Relaxed surfaces of MnFeGe (P-62m)

Miller indices refer to the conventional cell with roughly a = 6.4 Å, c = 3.4 Å. A slab's termination, or an adsorbate's site, needn't be the most stable one. Unless it was free, the lattice is the bulk crystal's, which may come from another functional.

A (10-11) slab (24 Fe, 24 Ge and 24 Mn atoms, net moment 137.1 μB), relaxed in r2SCAN:
72
Lattice="6.5611 0 0 0 13.0099 0 0 0 25.3448" pbc="T T F"
Mn 1.29 2.049 7.551
Ge 6.075 0.398 7.705
Mn 4.618 8.597 7.673
Fe 1.56 12.267 7.706
Ge 0.005 4.153 7.949
Ge 3.309 10.622 7.893
Ge 3.398 6.56 8.111
Fe 5.706 11.092 8.267
Fe 2.302 4.538 8.363
Mn 0.695 6.558 8.511
Mn 3.841 0.069 8.552
Ge 0.145 8.966 8.805
Ge 3.312 2.491 8.892
Fe 5.657 2.233 9.175
Fe 2.488 8.581 9.179
Mn 4.669 4.653 9.559
Fe 1.586 0.637 9.704
Mn 1.444 10.917 9.717
Fe 5.016 7.301 9.904
Mn 1.207 3.413 10.274
Mn 4.551 9.946 10.254
Fe 5.804 12.432 10.276
Fe 2.478 5.944 10.401
Ge 0.055 5.654 10.824
Ge 3.36 12.143 10.849
Ge 6.535 1.489 11.28
Mn 3.99 1.565 11.269
Mn 0.731 8.08 11.255
Ge 3.281 8.021 11.36
Ge 3.275 3.986 11.704
Ge 6.557 10.501 11.755
Fe 5.662 3.645 11.864
Fe 2.405 10.164 11.95
Mn 1.318 12.614 12.323
Mn 4.599 6.105 12.354
Fe 1.774 2.291 12.636
Fe 5.055 8.839 12.709
Mn 1.318 5.025 12.991
Mn 4.599 11.526 13.022
Fe 5.685 0.967 13.395
Fe 2.382 7.485 13.481
Ge 3.276 0.629 13.589
Ge 6.556 7.144 13.641
Ge 0 3.109 13.984
Mn 4.011 3.05 14.09
Mn 0.709 9.566 14.076
Ge 3.254 9.641 14.065
Ge 3.335 5.476 14.521
Ge 0.079 11.997 14.495
Fe 5.758 5.186 14.944
Mn 1.271 1.184 15.09
Mn 4.487 7.717 15.07
Fe 2.524 11.708 15.069
Fe 1.736 3.829 15.441
Mn 4.724 0.213 15.628
Fe 4.867 10.493 15.641
Mn 1.389 6.477 15.786
Fe 5.768 2.55 16.166
Fe 2.377 8.897 16.17
Ge 3.425 2.164 16.539
Ge 0.031 8.639 16.453
Mn 3.976 4.572 16.834
Mn 0.561 11.061 16.793
Fe 5.583 6.592 16.981
Fe 2.425 0.038 17.078
Ge 0.117 4.57 17.234
Ge 3.286 6.977 17.395
Ge 0.028 0.508 17.452
Ge 2.794 10.732 17.64
Fe 4.84 11.873 17.639
Mn 1.337 2.534 17.671
Mn 4.571 9.081 17.794
